Relaxed structures from a DFT study of N on O's site in amorphous In-Ga-Zn oxide (In:Ga:Zn = 10:1:1)

They can include metastable forms and reference structures, such as a clean host or a free molecule. Learned potentials proposed many of the starting structures, and made any amorphous part.

A periodic cell (Ga6In60NO104Zn6, charge -1), relaxed in HSE06:
177
Lattice="13.3636 0 0 0 13.3636 0 0 0 13.3636" pbc="T T T"
O 0.45 1.896 0.019
In 4.218 12.654 0.01
In 4.278 3.323 0.167
O 3.417 8.127 0.178
In 6.41 10.006 0.177
In 10.659 3.584 0.318
O 0.938 6.112 0.518
In 8.121 6.412 0.661
O 1.488 10.036 0.798
O 2.288 13.107 0.827
O 11.134 1.589 0.944
O 4.33 5.501 0.871
O 12.52 4.168 1.051
In 7.685 3.287 1.218
Zn 8.308 12.582 1.226
O 6.721 8.188 1.315
O 4.582 10.649 1.266
O 2.587 3.09 1.36
In 2.717 6.696 1.501
O 9.92 9.756 1.496
O 7.914 1.156 1.809
O 5.68 2.857 1.8
In 13.183 9.292 1.785
O 7.364 11.008 1.808
O 4.673 0.082 1.912
In 12.945 2.218 1.976
O 7.147 5.138 2.02
O 10.106 12.729 2.065
O 12.21 7.542 2.15
In 2.75 1.193 2.311
O 9.622 3.337 2.302
In 2.868 9.993 2.362
In 12.999 5.665 2.532
Zn 5.211 4.673 2.582
In 8.234 9.141 2.644
O 8.827 7.089 2.715
In 6.152 1.041 2.916
In 9.862 1.273 2.855
Zn 5.509 7.87 2.851
O 12.53 10.976 2.857
O 3.635 8.047 2.951
In 5.577 11.257 3.019
In 10.536 11.01 3.102
O 0.836 1.119 3.214
O 1.613 6.187 3.209
Zn 10.691 7.46 3.331
O 0.401 3.808 3.428
N 1.274 9.263 3.576
O 11.639 2.135 3.796
O 11.373 5.712 3.896
O 5.591 6.163 3.856
O 6.433 9.371 3.912
O 3.638 11.312 3.876
O 4.05 3.746 4.033
In 7.691 5.926 4.012
O 9.908 9.119 4.128
O 6.624 12.6 4.081
In 10.499 3.924 4.242
O 3.436 1.029 4.349
In 2.192 4.484 4.286
In 2.169 7.721 4.631
In 0.269 10.723 4.58
O 8.484 4.206 4.735
O 9.156 1.198 4.902
O 6.115 1.662 4.87
In 0.132 2.255 4.89
Ga 3.061 12.688 4.938
O 10.17 11.584 5.077
Ga 4.489 2.473 5.304
O 1.281 12.313 5.438
O 3.032 6.031 5.633
In 7.632 2.706 5.848
In 5.152 5.802 5.877
O 7.009 6.971 5.928
Ga 9.632 13.084 5.926
In 6.369 9.024 5.985
O 12.423 9.904 6.024
O 1.327 3.714 6.065
In 10.29 9.683 6.138
In 6.268 12.801 6.074
O 11.294 3.75 6.215
O 0.785 7.341 6.212
O 5.763 3.784 6.283
O 4.088 12.504 6.467
O 0.002 1.386 6.783
O 4.424 8.682 6.78
Ga 12.827 8.336 6.913
O 8.333 9.149 6.92
O 3.646 2.268 6.97
O 11.108 7.622 7.019
O 6.135 10.858 7.046
O 8.182 12.624 6.975
O 10.816 0.029 7.318
In 11.201 2.008 7.255
In 1.601 5.699 7.306
O 9.037 5.434 7.415
In 11.169 5.528 7.422
In 0.703 12.676 7.38
O 8.808 2.367 7.521
O 6.173 0.907 7.588
In 3.996 10.613 7.635
In 1.616 2.529 7.846
O 4.987 5.751 7.919
In 8.142 7.185 7.909
O 1.892 10.877 8.141
In 4.212 0.522 8.193
In 4.718 3.711 8.248
O 13.12 5.167 8.184
O 10.337 10.424 8.2
In 8.101 10.86 8.191
O 2.095 0.44 8.486
O 2.61 4.312 8.692
O 13.043 8.779 8.677
In 7.96 0.793 8.761
O 2.38 7.032 8.814
In 4.513 7.548 8.756
In 8.677 3.97 8.952
O 6.559 7.849 9.075
O 13.009 12.563 9.135
O 11.691 2.299 9.213
O 4.176 12.088 9.3
In 11.004 12.14 9.335
In 1.587 8.932 9.411
O 6.409 3.511 9.506
O 10.696 4.911 9.478
O 3.785 9.387 9.522
In 11.157 8.908 9.552
O 8.987 12.445 9.558
O 4.15 2.053 9.692
O 9.249 8.001 9.729
O 0.837 2.551 9.887
In 12.62 4.141 9.991
O 7.04 10.563 9.963
In 2.12 12.022 10.047
Zn 13.108 0.905 10.142
O 8.851 2.23 10.19
O 8.15 5.546 10.163
O 6.762 0.276 10.423
In 2.416 5.604 10.495
Ga 10.562 2.054 10.694
In 5.054 10.776 10.703
O 4.461 6.139 10.845
In 7.441 8.533 10.842
In 9.924 6.262 10.947
O 11.721 7.328 10.915
O 1.059 10.409 10.919
In 5.82 1.918 11.031
In 2.563 1.998 11.034
In 6.358 5.057 10.976
O 11.105 10.483 11.005
O 11.31 0.397 11.084
O 1.426 0.226 11.302
O 1.682 7.787 11.319
In 7.886 12.042 11.341
O 0.47 5.17 11.372
O 11.334 3.369 11.72
O 5.559 9.024 11.857
O 3.368 11.337 11.873
O 2.772 3.88 11.972
Zn 12.814 10.684 11.978
In 13.283 7.153 12.247
O 6.882 6.663 12.28
O 8.295 9.83 12.303
O 4.189 1.325 12.402
O 6.044 3.508 12.373
In 2.393 9.535 12.406
O 6.03 11.818 12.452
In 4.928 7.117 12.698
O 9.656 7.185 12.835
O 9.044 12.792 12.832
In 10.26 9.201 12.885
Ga 0.889 0.106 13.106
O 12.422 9.038 13.096
O 12.823 12.3 13.112
In 1.029 4.001 13.234
O 8.832 4.415 13.232
In 10.997 13.227 13.178
